Relaxed structures: P63/mmc Ru(0001) on Pm-3m LaMg(111)

13 cells of Ru(0001) on 3 of LaMg(111), with [2-750] along [1-21]; the film is strained by −0.2% and −0.2% in the plane and +0.3% along its normal. The learned potential PET-MAD placed the film on the substrate, for up to three pairs of terminations. DFT then relaxed up to 6 Å on each side of the interface, with the rest of the substrate held and the rest of the film rigid, and the same atoms of each slab alone.

The interface (La18Mg18Ru78), relaxed in r2SCAN+rVV10:
114
Lattice="0 9.7084 0 -8.4078 -4.8542 0 0 0 38.4" pbc="T T F"
Mg -8.405 -1.63 7.077
Mg -5.602 3.224 7.077
Mg -2.8 8.079 7.077
La -2.802 1.605 7.997
La -5.605 6.459 7.997
La 0.001 6.459 7.997
Mg -5.605 -0.012 8.887
Mg -2.803 4.842 8.887
Mg 0 9.697 8.887
La -5.609 3.231 10.225
La -0.004 3.232 10.225
La -2.806 8.086 10.225
Mg -2.803 1.615 11.359
Mg -5.605 6.469 11.359
Mg 0 6.469 11.359
La -5.605 0 12.461
La 0 0 12.461
La -2.803 4.854 12.461
Mg -2.803 -1.618 13.605
Mg -5.605 3.236 13.605
Mg 0 3.236 13.605
La -5.611 -3.215 14.923
La -8.406 1.621 14.93
La -2.813 1.616 14.92
Mg -8.404 -4.847 15.588
Mg -5.599 0.002 15.609
Mg -2.804 4.852 15.561
La -0.047 3.223 17.435
La -5.608 3.327 17.436
La -2.724 8.056 17.422
Mg -5.594 -3.107 18.416
Mg -8.3 1.583 18.429
Mg -2.886 1.565 18.411
La -2.811 4.848 18.597
La -8.391 -4.82 18.674
La -5.585 0.021 18.656
Ru -4.702 2.934 20.723
Ru -0.196 4.125 20.728
Ru -3.482 7.44 20.732
Ru -7.937 -3.307 20.823
Ru -6.054 -1.569 20.817
Ru -1.58 -0.414 20.811
Ru -4.013 0.358 20.819
Ru -6.721 1.152 20.816
Ru -2.095 2.269 20.81
Ru -7.264 3.654 20.805
Ru -5.376 5.515 20.797
Ru -0.92 6.731 20.819
Ru -2.796 4.834 21.008
Ru -6.451 -3.025 22.908
Ru -4.514 -1.141 22.907
Ru -7.115 -0.4 22.902
Ru -2.569 0.74 22.908
Ru -5.175 1.487 22.907
Ru -7.769 2.227 22.91
Ru -0.641 2.623 22.902
Ru -3.249 3.294 22.948
Ru -5.792 4.074 22.895
Ru -8.404 4.835 22.886
Ru -1.238 5.213 22.942
Ru -3.907 5.995 22.944
Ru -1.958 7.813 22.895
Ru -7.969 -3.367 25.012
Ru -6.027 -1.504 25.019
Ru -1.503 -0.386 25.012
Ru -4.094 0.366 25.015
Ru -6.678 1.105 25.017
Ru -2.134 2.225 25.037
Ru -4.741 2.973 25.033
Ru -7.319 3.722 25.01
Ru -0.196 4.091 25.031
Ru -2.796 4.843 25.012
Ru -5.393 5.585 25.031
Ru -0.859 6.727 25.032
Ru -3.439 7.468 25.033
Ru -6.463 -3.006 27.176
Ru -4.523 -1.139 27.176
Ru -7.11 -0.392 27.176
Ru -2.583 0.728 27.176
Ru -5.17 1.475 27.176
Ru -7.756 2.222 27.176
Ru -0.642 2.595 27.176
Ru -3.229 3.342 27.176
Ru -5.816 4.089 27.176
Ru -8.403 4.836 27.176
Ru -1.289 5.209 27.176
Ru -3.876 5.956 27.176
Ru -1.936 7.823 27.176
Ru -7.97 -3.379 29.329
Ru -6.03 -1.512 29.329
Ru -1.503 -0.392 29.329
Ru -4.09 0.355 29.329
Ru -6.677 1.102 29.329
Ru -2.15 2.222 29.329
Ru -4.737 2.969 29.329
Ru -7.323 3.715 29.329
Ru -0.209 4.089 29.329
Ru -2.796 4.836 29.329
Ru -5.383 5.582 29.329
Ru -0.856 6.703 29.329
Ru -3.443 7.45 29.329
Ru -6.462 -3.007 31.385
Ru -4.521 -1.14 31.385
Ru -7.108 -0.394 31.385
Ru -2.581 0.727 31.385
Ru -5.168 1.474 31.385
Ru -7.755 2.22 31.385
Ru -0.641 2.594 31.385
Ru -3.228 3.341 31.385
Ru -5.815 4.087 31.385
Ru -8.402 4.834 31.385
Ru -1.288 5.207 31.385
Ru -3.875 5.954 31.385
Ru -1.934 7.821 31.385

The strained slab of P63/mmc Ru(0001) alone (Ru78), relaxed in r2SCAN+rVV10:
78
Lattice="0 9.7084 0 -8.4078 -4.8542 0 0 0 24" pbc="T T F"
Ru -7.964 -3.367 6.737
Ru -6.024 -1.5 6.737
Ru -1.496 -0.38 6.737
Ru -4.083 0.367 6.737
Ru -6.67 1.114 6.737
Ru -2.143 2.234 6.737
Ru -4.73 2.981 6.737
Ru -7.317 3.728 6.737
Ru -0.203 4.101 6.737
Ru -2.79 4.848 6.737
Ru -5.377 5.594 6.737
Ru -0.85 6.715 6.737
Ru -3.437 7.462 6.737
Ru -6.458 -3.001 8.782
Ru -4.518 -1.134 8.782
Ru -7.105 -0.387 8.782
Ru -2.578 0.733 8.782
Ru -5.165 1.48 8.782
Ru -7.752 2.227 8.782
Ru -0.638 2.6 8.782
Ru -3.225 3.347 8.782
Ru -5.812 4.094 8.782
Ru -8.399 4.841 8.782
Ru -1.284 5.214 8.782
Ru -3.871 5.961 8.782
Ru -1.931 7.828 8.782
Ru -7.961 -3.363 10.909
Ru -6.02 -1.496 10.909
Ru -1.493 -0.375 10.909
Ru -4.08 0.371 10.909
Ru -6.667 1.118 10.909
Ru -2.14 2.238 10.909
Ru -4.727 2.985 10.909
Ru -7.314 3.732 10.909
Ru -0.2 4.105 10.909
Ru -2.787 4.852 10.909
Ru -5.374 5.599 10.909
Ru -0.846 6.719 10.909
Ru -3.433 7.466 10.909
Ru -6.455 -3.002 13.059
Ru -4.515 -1.135 13.059
Ru -7.102 -0.388 13.059
Ru -2.574 0.732 13.059
Ru -5.162 1.479 13.059
Ru -7.748 2.225 13.059
Ru -0.634 2.599 13.059
Ru -3.221 3.346 13.059
Ru -5.808 4.092 13.059
Ru -8.395 4.839 13.059
Ru -1.281 5.213 13.059
Ru -3.868 5.959 13.059
Ru -1.928 7.826 13.059
Ru -7.962 -3.376 15.213
Ru -6.022 -1.509 15.213
Ru -1.495 -0.389 15.213
Ru -4.082 0.358 15.213
Ru -6.669 1.105 15.213
Ru -2.142 2.225 15.213
Ru -4.729 2.972 15.213
Ru -7.316 3.719 15.213
Ru -0.201 4.092 15.213
Ru -2.788 4.839 15.213
Ru -5.375 5.586 15.213
Ru -0.848 6.706 15.213
Ru -3.435 7.453 15.213
Ru -6.454 -3.004 17.268
Ru -4.513 -1.137 17.268
Ru -7.1 -0.39 17.268
Ru -2.573 0.73 17.268
Ru -5.16 1.477 17.268
Ru -7.747 2.224 17.268
Ru -0.633 2.597 17.268
Ru -3.22 3.344 17.268
Ru -5.807 4.091 17.268
Ru -8.394 4.838 17.268
Ru -1.28 5.211 17.268
Ru -3.867 5.958 17.268
Ru -1.926 7.825 17.268

The interface (La18Mg18Ru78), relaxed in r2SCAN+rVV10:
114
Lattice="0 9.7084 0 -8.4078 -4.8542 0 0 0 38.4" pbc="T T F"
La -5.607 -0.017 6.825
La -2.804 4.837 6.825
La -0.002 9.691 6.825
Mg -5.607 3.224 7.933
Mg -0.002 3.224 7.933
Mg -2.804 8.078 7.933
La -2.804 1.611 8.927
La -5.606 6.465 8.927
La -0.001 6.465 8.927
Mg -5.606 -0.004 10.081
Mg -2.803 4.85 10.081
Mg 0 9.704 10.081
La -2.805 -1.62 11.296
La -5.607 3.235 11.296
La -0.002 3.235 11.296
Mg -5.605 -3.236 12.392
Mg -2.803 1.618 12.392
Mg 0 6.472 12.392
La -5.605 0 13.536
La 0 0 13.536
La -2.803 4.854 13.536
Mg -8.244 -1.53 14.739
Mg -2.969 -1.522 14.736
Mg -5.608 3.05 14.734
La -2.63 1.741 15.715
La -5.607 6.255 15.71
La -0.184 6.568 15.707
Mg -5.592 -0.009 16.527
Mg -2.79 4.844 18.41
La -7.85 -1.324 18.539
La -3.3 -1.304 18.531
La -5.605 2.607 18.538
Mg -8.395 4.852 18.493
Mg -2.325 1.946 18.921
Mg -5.527 5.899 18.919
Mg -0.496 6.698 18.916
Ru -5.611 0.004 21.025
Ru -1.731 3.751 21.011
Ru -4.301 4.478 21.013
Ru -6.931 5.198 21.043
Ru -2.381 6.35 21.003
Ru -0.455 8.263 21.045
Ru -4.957 -2.543 21.1
Ru -7.53 -1.887 21.123
Ru -3.017 -0.715 21.119
Ru -8.146 0.702 21.101
Ru -1.038 1.11 21.055
Ru -3.734 1.849 21.093
Ru -6.293 2.613 21.116
Ru -2.167 2.248 23.123
Ru -2.81 4.859 23.123
Ru -5.402 5.604 23.125
Ru -0.874 6.725 23.128
Ru -7.99 -3.369 23.175
Ru -6.037 -1.474 23.182
Ru -1.512 -0.367 23.172
Ru -4.123 0.373 23.177
Ru -6.68 1.112 23.175
Ru -4.75 3.008 23.154
Ru -7.345 3.744 23.169
Ru -0.248 4.109 23.154
Ru -3.448 7.454 23.153
Ru -4.964 -2.607 25.271
Ru -7.558 -1.853 25.267
Ru -3.023 -0.736 25.267
Ru -5.614 0.016 25.283
Ru -8.204 0.764 25.273
Ru -1.093 1.143 25.269
Ru -3.668 1.884 25.269
Ru -6.261 2.632 25.267
Ru -1.741 3.751 25.261
Ru -4.314 4.502 25.259
Ru -6.898 5.241 25.27
Ru -2.376 6.355 25.261
Ru -0.442 8.223 25.267
Ru -7.989 -3.354 27.423
Ru -6.049 -1.487 27.423
Ru -1.522 -0.366 27.423
Ru -4.109 0.38 27.423
Ru -6.696 1.127 27.423
Ru -2.168 2.247 27.423
Ru -4.755 2.994 27.423
Ru -7.342 3.741 27.423
Ru -0.228 4.114 27.423
Ru -2.815 4.861 27.423
Ru -5.402 5.608 27.423
Ru -0.875 6.728 27.423
Ru -3.462 7.475 27.423
Ru -4.969 -2.607 29.577
Ru -7.556 -1.86 29.577
Ru -3.029 -0.74 29.577
Ru -5.616 0.007 29.577
Ru -8.203 0.754 29.577
Ru -1.089 1.127 29.577
Ru -3.676 1.874 29.577
Ru -6.263 2.621 29.577
Ru -1.735 3.741 29.577
Ru -4.322 4.488 29.577
Ru -6.909 5.235 29.577
Ru -2.382 6.355 29.577
Ru -0.442 8.222 29.577
Ru -7.988 -3.355 31.633
Ru -6.048 -1.488 31.633
Ru -1.52 -0.368 31.633
Ru -4.107 0.379 31.633
Ru -6.694 1.126 31.633
Ru -2.167 2.246 31.633
Ru -4.754 2.993 31.633
Ru -7.341 3.74 31.633
Ru -0.227 4.113 31.633
Ru -2.814 4.86 31.633
Ru -5.401 5.606 31.633
Ru -0.874 6.727 31.633
Ru -3.461 7.474 31.633
